Relaxed structures from a DFT study of N on O's site in a stack of monoclinic HfO2(010) between Mo(110) electrodes with 5.6 more O per nm²

They can include metastable forms and reference structures, such as a clean host or a free molecule. Learned potentials proposed many of the starting structures, and made any amorphous part.

A periodic cell (Hf56Mo75NO123), relaxed in r2SCAN:
255
Lattice="10.59 0 0 -1.6816 10.0883 0 -0.1836 -0.7258 30.254" pbc="T T T"
Mo 4.987 2.488 0.048
Mo 7.864 5.639 0.007
Mo 8.132 8.343 0.049
Mo 7.571 0.494 0.099
Mo 7.64 3.087 0.09
Mo -0.198 3.831 0.126
Mo -0.059 6.455 0.069
Mo 0.214 9.103 0.108
Mo 3.758 3.437 2.135
Mo 4.002 6.122 2.123
Mo 4.233 8.788 2.117
Mo 6.997 9.495 2.146
Mo 0.781 0.041 2.151
Mo 3.492 0.722 2.171
Mo 6.186 1.387 2.151
Mo 8.969 2.092 2.238
Mo 1.032 2.716 2.173
Mo 6.456 4.107 2.244
Mo 9.142 4.776 2.243
Mo 1.304 5.446 2.219
Mo 6.671 6.787 2.21
Mo -1.171 7.421 2.22
Mo 1.536 8.1 2.206
Mo 7.425 0.41 4.383
Mo 10.122 1.071 4.396
Mo 2.26 1.751 4.38
Mo 4.958 2.421 4.37
Mo 7.674 3.102 4.386
Mo -0.191 3.769 4.428
Mo 2.522 4.46 4.383
Mo 5.2 5.108 4.401
Mo 7.935 5.782 4.431
Mo 0.057 6.447 4.435
Mo 2.783 7.143 4.402
Mo 5.489 7.8 4.385
Mo 8.206 8.478 4.424
Mo 0.314 9.137 4.414
Mo 3.037 9.812 4.364
Mo 6.216 1.388 6.513
Mo 1.073 2.771 6.542
Mo 0.785 0.04 6.646
Mo 3.511 0.753 6.585
Mo 8.93 2.069 6.608
Mo 3.739 3.443 6.644
Mo 6.416 4.095 6.565
Mo 9.177 4.78 6.628
Mo 6.687 6.781 6.614
Mo 1.538 8.141 6.622
Mo 4.26 8.82 6.612
Mo 6.969 9.449 6.623
Mo 1.283 5.465 6.659
Mo 3.979 6.135 6.655
Mo -1.186 7.433 6.682
Mo 3.08 9.844 8.645
Mo 10.217 1.298 8.678
Mo 5.039 2.367 8.719
Mo 7.588 2.948 8.698
Mo 7.872 5.639 8.741
Mo 0.276 9.198 8.73
Mo 7.425 0.4 8.835
Mo 2.257 1.731 8.789
Mo 2.417 4.32 8.819
Mo 5.287 5.116 8.84
Mo -0.196 3.912 8.862
Mo 0.086 6.551 8.948
Mo 2.711 7.232 8.884
Mo 5.468 7.769 8.856
Mo 8.016 8.437 8.903
O 9.333 0.093 9.979
O 3.556 5.462 10.058
O 9.425 5.429 10.208
O -0.898 8.146 10.197
O -0.247 2.533 10.531
O 2.391 2.918 10.522
O 4.071 7.925 10.512
O 2.142 0.263 10.607
O 6.527 5.261 10.596
O 1.381 7.107 10.636
O 6.811 7.855 10.572
O 4.999 2.781 10.684
O 7.758 2.94 10.683
O 7.023 0.363 10.92
Hf 3.642 1.485 11.526
Hf 8.804 1.416 11.551
Hf 8.042 6.413 11.56
Hf 2.925 6.444 11.756
Hf 0.301 8.684 11.904
Hf 0.964 3.434 11.973
Hf 6.328 3.621 11.999
Hf 5.478 8.745 11.989
O 2.078 9.712 12.473
O 2.613 4.678 12.618
O 7.963 4.789 12.744
O 7.2 9.777 12.682
O -1.175 7.363 12.856
O -0.41 2.239 13.047
O 2.248 2.185 13.023
O 4.891 2.29 13.111
O 7.55 2.283 13.149
O 6.765 7.302 13.111
O 4.129 7.39 13.078
O 1.494 7.354 13.158
O 0.064 4.747 13.299
O 5.306 4.824 13.332
O -0.638 9.758 13.391
O 6.299 -0.304 13.556
Hf 3.676 3.692 14.134
Hf 8.982 3.677 14.141
Hf 8.181 8.702 14.088
Hf 2.87 8.772 14.176
Hf 0.168 6.431 14.544
Hf 0.98 1.365 14.592
Hf 6.27 1.433 14.614
Hf 5.47 6.468 14.582
O 9.854 0.331 15.221
O 4.493 0.403 15.224
O 3.71 5.433 15.196
O 9.034 5.404 15.23
O 2.415 2.759 15.531
O 7.703 2.814 15.625
O -1.039 7.83 15.625
O 1.59 7.867 15.634
O 6.894 7.856 15.606
O -0.245 2.796 15.665
O 5.04 2.847 15.705
O 4.234 7.854 15.695
O 1.102 5.39 15.971
O 6.362 5.397 16.034
O 1.876 0.357 16.089
O 7.166 0.38 16.11
Hf 3.615 1.446 16.747
Hf 8.934 1.408 16.728
Hf 2.804 6.463 16.72
Hf 8.103 6.463 16.716
Hf 1.03 3.691 17.182
Hf 6.347 3.675 17.18
Hf 0.223 8.701 17.162
Hf 5.52 8.72 17.174
O 2.86 4.692 17.739
O 3.647 -0.313 17.815
O 8.949 -0.34 17.807
O 8.054 4.738 17.809
O -0.374 2.201 18.189
O 4.923 2.284 18.212
O -1.215 7.35 18.17
O 4.085 7.333 18.206
O 2.279 2.283 18.272
O 7.572 2.281 18.268
O 1.451 7.334 18.273
O 6.732 7.316 18.278
O 1.017 -0.335 18.686
O 6.302 -0.334 18.687
N 0.172 4.704 18.654
O 5.444 4.724 18.679
Hf 3.684 3.695 19.306
Hf 9.044 3.72 19.276
Hf 2.855 8.724 19.314
Hf 8.167 8.718 19.319
Hf 0.976 1.422 19.735
Hf 6.295 1.428 19.747
Hf 0.146 6.402 19.722
Hf 5.433 6.471 19.747
O 4.54 0.374 20.416
O 9.829 0.369 20.408
O 3.659 5.436 20.385
O 8.947 5.44 20.4
O 2.411 2.812 20.797
O 7.7 2.809 20.795
O 1.584 7.875 20.803
O 6.852 7.87 20.788
O -0.239 2.798 20.889
O 5.053 2.817 20.865
O 4.216 7.849 20.9
O -1.099 7.871 20.889
O 1.889 0.383 21.268
O 7.186 0.373 21.261
O 1.033 5.437 21.309
O 6.316 5.438 21.267
Hf 3.633 1.417 21.893
Hf 8.931 1.437 21.89
Hf 2.782 6.478 21.914
Hf 8.079 6.488 21.894
Hf 1.059 3.662 22.328
Hf 6.353 3.682 22.306
Hf 0.217 8.712 22.316
Hf 5.497 8.726 22.343
O 3.634 -0.299 23.042
O 8.928 -0.299 23.024
O 2.812 4.725 22.995
O 8.097 4.736 22.969
O -0.36 2.266 23.396
O 4.919 2.283 23.375
O 7.571 2.293 23.437
O -1.22 7.342 23.402
O 1.426 7.341 23.449
O 4.058 7.344 23.443
O 2.281 2.287 23.492
O 6.712 7.339 23.45
O 6.256 -0.309 23.84
O 0.166 4.713 23.841
O 5.447 4.718 23.849
O 1.023 -0.32 23.867
Hf 8.992 3.694 24.449
Hf 3.695 3.68 24.472
Hf 2.856 8.769 24.52
Hf 8.174 8.756 24.464
Hf 6.264 1.449 24.901
Hf 0.155 6.437 24.898
Hf 5.443 6.45 24.926
Hf 1.016 1.398 24.972
O 3.714 5.361 25.64
O 8.992 5.426 25.575
O 9.944 0.316 25.701
O 4.599 0.363 25.744
O 7.676 2.875 25.903
O 1.596 7.805 25.933
O 6.926 7.871 25.92
O -0.276 2.812 25.998
O 5.073 2.824 26.02
O 2.37 2.879 26.011
O -1.03 7.848 26.105
O 4.248 7.771 26.203
O 7.287 0.347 26.281
O 6.385 5.483 26.434
O 2.083 0.365 26.482
O 1.013 5.42 26.457
Hf 8.88 1.518 27.039
Hf 3.681 1.665 27.144
Hf 2.78 6.373 27.119
Hf 8.148 6.499 27.113
Hf 0.295 8.656 27.412
Hf 5.681 8.76 27.365
Hf 6.417 3.738 27.501
Hf 0.885 3.608 27.561
O 8.078 4.834 28.236
O 7.398 2.194 28.336
O 8.701 -0.091 28.404
O -0.447 2.227 28.5
O 2.17 2.344 28.532
O 4.73 3.061 28.514
O 2.154 4.936 28.54
O 6.802 7.388 28.498
O 1.955 7.802 28.474
O -0.898 7.207 28.684
O 4.216 6.069 28.841
O 1.118 -0.279 28.934
O 3.945 0.486 28.852
O 4.502 8.791 29.04
Mo 9.934 0.384 30.072
Mo 2.142 0.999 30.203
Mo 2.186 3.666 30.23
Mo 5.021 4.469 30.173
Mo 2.488 6.342 30.165
Mo 5.4 7.074 30.175
Mo 2.679 9.004 30.195

A periodic cell (Hf56Mo75NO123), relaxed in HSE06:
255
Lattice="10.59 0 0 -1.6816 10.0883 0 -0.1836 -0.7258 30.254" pbc="T T T"
Mo 7.865 5.651 0.033
Mo 7.599 0.499 0.116
Mo 4.982 2.496 0.08
Mo 7.642 3.085 0.111
Mo -0.055 6.476 0.1
Mo 8.119 8.32 0.073
Mo 0.204 9.122 0.143
Mo -0.168 3.83 0.155
Mo 3.763 3.438 2.143
Mo 4.011 6.117 2.134
Mo 4.23 8.789 2.125
Mo 7.003 9.495 2.148
Mo 0.787 0.041 2.159
Mo 3.495 0.721 2.183
Mo 6.186 1.387 2.158
Mo 8.973 2.087 2.249
Mo 1.029 2.713 2.193
Mo 9.148 4.774 2.244
Mo 1.31 5.451 2.236
Mo 6.669 6.783 2.231
Mo -1.163 7.412 2.227
Mo 1.538 8.096 2.219
Mo 6.468 4.1 2.257
Mo 7.424 0.408 4.391
Mo 10.115 1.071 4.396
Mo 2.262 1.751 4.389
Mo 4.963 2.419 4.371
Mo 7.676 3.106 4.38
Mo -0.188 3.761 4.43
Mo 2.525 4.463 4.385
Mo 5.201 5.1 4.403
Mo 7.942 5.777 4.429
Mo 0.057 6.442 4.433
Mo 2.791 7.148 4.405
Mo 5.495 7.795 4.383
Mo 8.213 8.477 4.428
Mo 0.314 9.131 4.416
Mo 3.039 9.808 4.359
Mo 6.22 1.385 6.498
Mo 1.079 2.763 6.532
Mo 0.788 0.038 6.649
Mo 3.521 0.75 6.582
Mo 8.933 2.07 6.603
Mo 3.747 3.436 6.64
Mo 6.423 4.093 6.558
Mo 9.184 4.78 6.621
Mo 1.297 5.454 6.639
Mo 3.988 6.127 6.647
Mo 6.688 6.776 6.596
Mo 1.543 8.141 6.615
Mo 4.259 8.824 6.614
Mo 6.971 9.443 6.618
Mo -1.18 7.429 6.665
Mo 3.096 9.84 8.622
Mo 10.196 1.308 8.656
Mo 5.053 2.365 8.701
Mo 7.585 2.938 8.687
Mo 7.878 5.637 8.716
Mo 0.283 9.201 8.695
Mo 7.446 0.416 8.81
Mo 2.264 1.738 8.764
Mo -0.198 3.911 8.829
Mo 2.435 4.315 8.788
Mo 5.292 5.119 8.822
Mo 5.484 7.749 8.839
Mo 0.09 6.565 8.925
Mo 2.707 7.223 8.861
Mo 8.007 8.43 8.882
O 9.323 0.081 9.938
O 3.56 5.473 10.021
O -0.881 8.143 10.138
O 9.429 5.436 10.158
O -0.254 2.531 10.498
O 2.383 2.921 10.497
O 4.064 7.94 10.457
O 6.804 7.854 10.546
O 2.149 0.261 10.573
O 6.538 5.261 10.555
O 1.383 7.099 10.602
O 4.993 2.779 10.658
O 7.749 2.944 10.666
O 7.034 0.363 10.887
Hf 8.796 1.418 11.517
Hf 3.627 1.492 11.497
Hf 8.034 6.408 11.534
Hf 2.922 6.444 11.725
Hf 0.956 3.438 11.941
Hf 0.299 8.69 11.874
Hf 6.322 3.62 11.975
Hf 5.479 8.754 11.959
O 2.059 9.722 12.46
O 2.6 4.686 12.597
O 7.951 4.792 12.723
O 7.191 9.781 12.661
O -1.182 7.375 12.82
O -0.415 2.25 13.021
O 2.239 2.198 13
O 4.125 7.398 13.044
O 4.884 2.3 13.09
O 7.543 2.292 13.13
O 6.761 7.31 13.087
O 1.489 7.362 13.131
O 0.053 4.749 13.278
O 5.291 4.83 13.304
O -0.649 9.761 13.364
O 6.285 -0.3 13.528
Hf 3.672 3.697 14.117
Hf 8.979 3.679 14.123
Hf 8.179 8.708 14.067
Hf 2.869 8.775 14.155
Hf 0.168 6.429 14.527
Hf 0.977 1.365 14.573
Hf 6.266 1.432 14.596
Hf 5.467 6.467 14.563
O 9.859 0.33 15.209
O 4.501 0.399 15.218
O 3.716 5.433 15.186
O 9.039 5.404 15.217
O 2.415 2.754 15.516
O 7.702 2.807 15.613
O -1.038 7.824 15.607
O 6.895 7.849 15.591
O 1.59 7.861 15.618
O -0.246 2.79 15.652
O 5.039 2.841 15.691
O 4.236 7.847 15.678
O 1.108 5.391 15.955
O 6.369 5.396 16.014
O 1.882 0.357 16.069
O 7.174 0.378 16.09
Hf 3.61 1.444 16.736
Hf 8.931 1.407 16.719
Hf 2.801 6.463 16.711
Hf 8.101 6.461 16.705
Hf 1.026 3.696 17.174
Hf 6.345 3.679 17.17
Hf 0.222 8.706 17.152
Hf 5.518 8.723 17.165
O 2.847 4.697 17.741
O 3.634 -0.309 17.815
O 8.938 -0.336 17.806
O 8.043 4.742 17.807
O -0.38 2.21 18.186
O 4.917 2.293 18.207
O 4.081 7.342 18.201
O -1.22 7.359 18.162
O 2.273 2.292 18.267
O 7.565 2.289 18.262
O 1.447 7.344 18.269
O 6.727 7.325 18.273
N 0.159 4.711 18.642
O 1.006 -0.332 18.676
O 6.29 -0.329 18.677
O 5.432 4.728 18.668
Hf 3.683 3.698 19.305
Hf 9.043 3.724 19.274
Hf 2.853 8.728 19.313
Hf 8.166 8.722 19.318
Hf 0.973 1.421 19.735
Hf 6.291 1.427 19.746
Hf 0.143 6.401 19.723
Hf 5.431 6.469 19.747
O 4.547 0.373 20.423
O 9.836 0.367 20.416
O 3.669 5.434 20.395
O 8.959 5.437 20.413
O 2.412 2.805 20.801
O 7.7 2.801 20.8
O 1.586 7.87 20.809
O 6.854 7.862 20.793
O -0.238 2.79 20.896
O 5.054 2.81 20.87
O 4.218 7.842 20.904
O -1.098 7.864 20.895
O 1.896 0.38 21.268
O 7.193 0.372 21.261
O 1.042 5.435 21.307
O 6.327 5.435 21.265
Hf 3.631 1.415 21.9
Hf 8.929 1.435 21.898
Hf 2.779 6.476 21.922
Hf 8.077 6.485 21.904
Hf 1.058 3.664 22.338
Hf 6.354 3.683 22.314
Hf 0.217 8.714 22.326
Hf 5.497 8.729 22.35
O 8.92 -0.298 23.039
O 2.801 4.726 23.011
O 8.086 4.738 22.991
O 3.626 -0.298 23.057
O -0.364 2.275 23.414
O 4.916 2.288 23.389
O 7.567 2.3 23.449
O -1.223 7.349 23.421
O 2.276 2.293 23.504
O 1.422 7.348 23.464
O 6.707 7.347 23.463
O 4.054 7.352 23.456
O 1.016 -0.318 23.881
O 6.248 -0.309 23.852
O 0.156 4.716 23.852
O 5.436 4.72 23.853
Hf 3.694 3.679 24.485
Hf 8.99 3.694 24.468
Hf 2.853 8.771 24.536
Hf 8.172 8.761 24.481
Hf 6.262 1.446 24.92
Hf 0.153 6.434 24.921
Hf 5.44 6.446 24.939
Hf 1.016 1.394 24.994
O 9.002 5.423 25.604
O 9.949 0.316 25.721
O 3.723 5.356 25.657
O 4.605 0.361 25.768
O 7.676 2.865 25.924
O 6.926 7.869 25.942
O -0.276 2.804 26.033
O 5.071 2.816 26.044
O 2.373 2.862 26.03
O 1.599 7.795 25.958
O -1.026 7.837 26.147
O 4.253 7.759 26.226
O 7.287 0.347 26.306
O 6.394 5.479 26.444
O 2.091 0.352 26.511
O 1.021 5.414 26.482
Hf 8.877 1.513 27.069
Hf 2.784 6.36 27.142
Hf 8.135 6.495 27.135
Hf 3.676 1.665 27.172
Hf 5.676 8.759 27.393
Hf 6.411 3.737 27.53
Hf 0.307 8.646 27.451
Hf 0.879 3.609 27.6
O 8.052 4.846 28.272
O 8.687 -0.091 28.433
O 7.413 2.216 28.366
O -0.442 2.195 28.545
O 4.733 3.051 28.547
O 6.799 7.394 28.523
O 1.991 7.789 28.497
O 2.17 2.348 28.559
O 2.17 4.928 28.564
O -0.886 7.216 28.747
O 3.923 0.492 28.909
O 4.224 6.053 28.894
O 1.136 -0.279 28.97
O 4.517 8.785 29.087
Mo 9.935 0.401 30.08
Mo 2.16 1.007 30.216
Mo 2.166 3.664 30.243
Mo 5.021 4.485 30.202
Mo 2.481 6.35 30.174
Mo 5.413 7.072 30.198
Mo 2.678 8.999 30.219
